Relaxed structures from a DFT study of interstitial H in amorphous Ga-Zn oxide (Ga:Zn = 1:1)

They can include metastable forms and reference structures, such as a clean host or a free molecule. Learned potentials proposed many of the starting structures, and made any amorphous part.

A periodic cell (Ga36HO90Zn36, charge -1), relaxed in HSE06:
163
Lattice="12.613 0 0 0 12.613 0 0 0 12.613" pbc="T T T"
O 4.516 8.714 0.006
O 11.992 10.59 0.025
O 10.375 0.676 0.135
O 2.548 10.441 0.162
O 4.211 5.902 0.27
Zn 6.08 6.774 0.555
O 12.571 7.443 0.593
O 8.612 10.934 0.593
O 6.388 1.188 0.802
Zn 6.649 3.167 0.934
O 6.953 8.562 1.019
O 0.77 3.098 1.082
O 3.885 0.068 1.218
Zn 9.006 5.272 1.193
Zn 3.89 2.068 1.284
O 8.458 3.482 1.312
O 11.104 5.065 1.292
Zn 8.941 8.68 1.317
Zn 0.114 1.313 1.436
Zn 9.408 1.867 1.402
Ga 3.409 9.261 1.44
Ga 11.98 11.001 1.807
O 0.756 12.207 1.827
Ga 3.777 5.013 1.851
O 5.05 3.565 1.986
Ga 5.594 12.568 1.977
O 6.444 5.976 2.245
Ga 0.461 7.923 2.299
O 11.191 2.062 2.409
Ga 1.889 3.67 2.436
O 9.028 6.848 2.382
O 2.285 8.114 2.372
Ga 8.717 11.478 2.369
Ga 11.511 3.844 2.583
Zn 2.482 12.366 2.587
O 6.788 11.421 2.694
O 10.605 11.708 2.731
Zn 6.543 9.499 2.813
O 8.664 0.715 2.857
O 2.661 1.96 2.871
O 12.344 9.527 2.87
O 4.562 9.589 2.858
H 5.179 6.345 2.954
O 8.775 9.669 3.013
O 4.261 6.13 3.298
O 12.404 6.722 3.534
Ga 7.494 6.78 3.501
O 5.218 0.877 3.606
O 0.474 4.014 3.598
Zn 10.515 6.432 3.568
Zn 10.527 0.747 3.712
Zn 5.864 4.131 3.713
O 10.304 4.421 3.93
Zn 7.153 0.972 4.031
Zn 3.029 7.413 4.125
O 2.787 11.289 4.122
Ga 3.809 1.824 4.386
O 6.99 8.339 4.407
Ga 4.138 10.199 4.579
O 7.176 2.799 4.679
Zn 8.548 4.085 4.702
O 7.087 5.438 4.709
Ga 0.572 5.524 4.71
Ga 12.228 10.063 4.687
Ga 8.912 9.043 4.756
O 4.46 3.467 5.02
O 9.504 7.259 5.028
O 12.596 11.826 5.093
O 2.217 6.001 5.181
O 10.498 9.969 5.243
O 10.383 1.647 5.473
O 0.596 8.822 5.542
O 2.66 1.187 5.59
O 3.497 8.704 5.591
Zn 1.845 12.104 5.622
O 7.652 0.041 5.724
Zn 10.913 3.526 5.7
O 5.501 10.667 5.713
Zn 3.313 4.704 6.067
O 12.245 4.836 6.132
Zn 5.983 2.776 6.257
Zn 11.814 0.321 6.432
Zn 6.521 9.024 6.381
O 8.312 9.726 6.441
Ga 9.014 0.91 6.537
Zn 6.425 5.759 6.493
O 9.327 4.557 6.555
Ga 1.93 9.219 6.621
Ga 6.106 12.147 6.618
Ga 9.308 6.431 6.655
O 5.264 1.156 6.908
Ga 9.914 10.453 6.919
O 2.132 10.933 7.241
O 4.568 5.825 7.265
O 7.686 6.989 7.254
O 10.119 12.227 7.315
O 0.337 1.406 7.392
Zn 2.244 1.791 7.355
O 2.501 3.704 7.49
O 6.535 4.094 7.55
Zn 4.049 7.662 7.563
O 10.814 6.766 7.745
Ga 11.989 5.334 7.858
O 8.574 1.795 8.043
Zn 8.389 3.716 8.12
O 2.266 8.212 8.137
O 5.624 8.646 8.101
O 10.995 9.822 8.235
O 5.971 11.919 8.479
O 3.056 0.57 8.729
O 11.263 3.898 8.728
Ga 4.868 0.907 8.762
Ga 5.106 4.702 8.75
O 0.866 5.797 8.831
Zn 12.338 2.201 8.952
Ga 10.764 8.166 8.957
Ga 2.364 11.508 8.997
Ga 2.041 4.324 9.106
Zn 7.073 7.532 9.056
O 4.798 2.862 9.199
Zn 5.528 10.231 9.289
Zn 9.219 0.62 9.407
Ga 1.207 7.51 9.472
Zn 11.63 11.252 9.56
O 9.07 7.882 9.664
O 11.155 0.776 9.799
O 6.249 5.82 9.761
O 1.214 2.987 10.03
O 8.746 4.21 10.005
O 3.499 5.03 10.006
O 12.231 8.22 10.084
O 3.707 10.679 10.117
O 0.88 11.279 10.063
Ga 10.554 4.223 10.412
O 9.878 11.05 10.45
O 6.808 9.31 10.607
O 5.017 0.833 10.809
Zn 8.77 9.509 10.777
Ga 7.243 4.789 10.918
O 2.35 7.521 10.903
O 8.149 0.399 11.023
Ga 4.624 2.708 11.008
O 10.992 5.841 11.178
Zn 3.13 9.206 11.252
Zn 9.355 6.867 11.372
Ga 11.511 1.37 11.495
O 11.405 3.162 11.583
Ga 2.93 5.895 11.578
O 6.163 3.51 11.656
Ga 6.53 0.344 11.781
Ga 1.34 3.003 11.891
O 0.631 1.038 12.033
O 1.289 5.048 11.982
Zn 11.757 8.786 12.007
Zn 3.917 11.779 11.987
Ga 9.415 11.945 11.979
Zn 0.957 11.603 12.055
O 3.233 2.776 12.183
O 7.834 5.968 12.218
O 9.811 8.519 12.245
Ga 6.173 9.569 12.324
O 5.795 11.348 12.395
Ga 12.239 5.705 12.58

A periodic cell (Ga36O90Zn36), relaxed in r2SCAN:
162
Lattice="12.613 0 0 0 12.613 0 0 0 12.613" pbc="T T T"
O 11.999 10.6 0.003
O 10.364 0.673 0.138
O 4.219 5.876 0.21
O 2.577 10.413 0.151
Zn 5.89 6.962 0.439
O 12.582 7.462 0.579
O 8.589 10.931 0.582
O 6.386 1.196 0.781
Zn 6.709 3.13 0.852
O 6.989 8.585 1.01
O 0.789 3.145 1.102
Zn 9.047 5.245 1.124
O 3.869 0.086 1.195
Zn 3.944 2.083 1.282
O 11.089 5.108 1.302
Zn 8.95 8.675 1.312
Zn 0.17 1.332 1.446
Zn 9.43 1.857 1.415
O 8.469 3.479 1.376
Ga 3.432 9.249 1.415
Ga 3.84 5.016 1.814
Ga 11.998 10.999 1.79
O 0.788 12.204 1.783
Ga 5.6 12.53 1.923
O 5.168 3.638 1.954
Ga 0.489 7.915 2.292
O 2.342 8.034 2.328
O 11.224 2.052 2.4
O 5.809 6.729 2.442
O 8.807 6.753 2.374
Ga 8.737 11.465 2.366
Ga 1.936 3.706 2.455
Ga 11.55 3.84 2.556
Zn 2.507 12.33 2.564
O 6.799 11.422 2.718
O 10.624 11.689 2.733
Zn 6.542 9.492 2.817
O 4.565 9.597 2.848
O 8.684 0.704 2.859
O 2.709 2.004 2.855
O 12.403 9.536 2.859
O 8.782 9.638 3.009
O 4.632 6.179 3.149
Zn 10.445 6.403 3.492
O 12.352 6.741 3.514
O 5.228 0.893 3.558
O 0.501 4.044 3.586
Ga 7.37 6.83 3.573
Zn 10.559 0.732 3.714
Zn 5.872 3.885 3.747
O 10.325 4.409 3.902
Zn 7.152 0.887 4.023
Zn 3.171 7.423 4.04
O 2.791 11.29 4.12
Ga 3.806 1.769 4.404
O 6.974 8.397 4.481
Zn 8.579 4.031 4.638
O 7.022 5.34 4.562
Ga 4.153 10.206 4.581
O 7.228 2.717 4.735
Ga 0.597 5.578 4.671
Ga 12.234 10.041 4.683
Ga 8.914 9.051 4.778
O 2.345 5.93 4.942
O 4.469 3.411 5.048
O 9.461 7.238 4.97
O 12.587 11.812 5.093
O 10.502 9.965 5.254
O 10.401 1.659 5.454
O 0.609 8.779 5.517
O 2.607 1.178 5.578
O 3.528 8.675 5.559
Zn 1.831 12.082 5.624
Zn 10.961 3.534 5.678
O 5.505 10.657 5.73
O 7.676 12.611 5.724
Zn 3.311 4.68 6.043
O 12.284 4.877 6.106
Zn 6.022 2.722 6.31
Zn 11.818 0.316 6.433
Zn 6.413 5.702 6.402
Zn 6.521 9.016 6.405
Ga 9.017 0.937 6.515
O 9.331 4.546 6.506
O 8.325 9.704 6.49
Ga 9.309 6.419 6.614
Ga 1.949 9.192 6.592
Ga 6.131 12.126 6.632
O 5.231 1.118 6.875
Ga 9.921 10.468 6.939
O 4.567 5.812 7.214
O 7.655 6.948 7.175
O 2.142 10.909 7.226
Zn 2.221 1.787 7.348
O 10.116 12.25 7.334
O 0.305 1.463 7.361
O 2.479 3.704 7.454
O 6.55 4.096 7.534
Zn 4.077 7.648 7.568
O 10.797 6.772 7.721
Ga 11.981 5.342 7.841
O 8.564 1.811 8.032
Zn 8.419 3.735 8.107
O 2.287 8.19 8.115
O 5.639 8.635 8.126
O 11.011 9.822 8.247
O 5.983 11.925 8.495
O 3.03 0.567 8.712
Ga 4.848 0.894 8.745
O 11.243 3.906 8.716
Ga 5.101 4.698 8.717
O 0.858 5.803 8.824
Zn 12.323 2.204 8.954
Zn 7.098 7.494 8.995
Ga 10.748 8.158 8.955
Ga 2.368 11.49 8.986
Ga 2.022 4.319 9.079
O 4.787 2.849 9.163
Zn 5.551 10.232 9.297
Zn 9.24 0.593 9.361
Ga 1.207 7.521 9.457
Zn 11.65 11.238 9.584
O 6.218 5.841 9.74
O 9.039 7.861 9.658
O 11.167 0.774 9.802
O 1.213 2.981 10.022
O 8.727 4.266 9.997
O 3.495 5.013 9.977
O 12.223 8.208 10.084
O 3.727 10.69 10.118
O 0.897 11.269 10.078
Ga 10.539 4.237 10.407
O 9.891 11.047 10.444
O 6.83 9.378 10.619
O 4.974 0.824 10.804
Zn 8.783 9.512 10.757
Ga 7.204 4.817 10.909
O 2.361 7.53 10.889
O 8.144 0.396 10.984
Ga 4.594 2.716 10.978
O 10.944 5.862 11.189
Zn 3.166 9.2 11.228
Zn 9.282 6.86 11.393
Ga 11.505 1.382 11.504
Ga 2.909 5.885 11.538
O 11.386 3.182 11.6
O 6.166 3.48 11.611
Ga 6.524 0.368 11.743
Ga 1.336 3.016 11.891
O 0.639 1.071 12.041
O 1.269 5.057 11.955
Zn 11.761 8.797 11.989
Zn 3.899 11.813 11.954
Ga 9.4 11.95 11.966
Zn 0.978 11.618 12.063
O 3.243 2.818 12.203
O 9.812 8.503 12.246
O 7.73 5.979 12.272
Ga 6.239 9.646 12.338
O 5.778 11.397 12.461
Ga 12.225 5.734 12.561
O 4.583 8.689 12.599
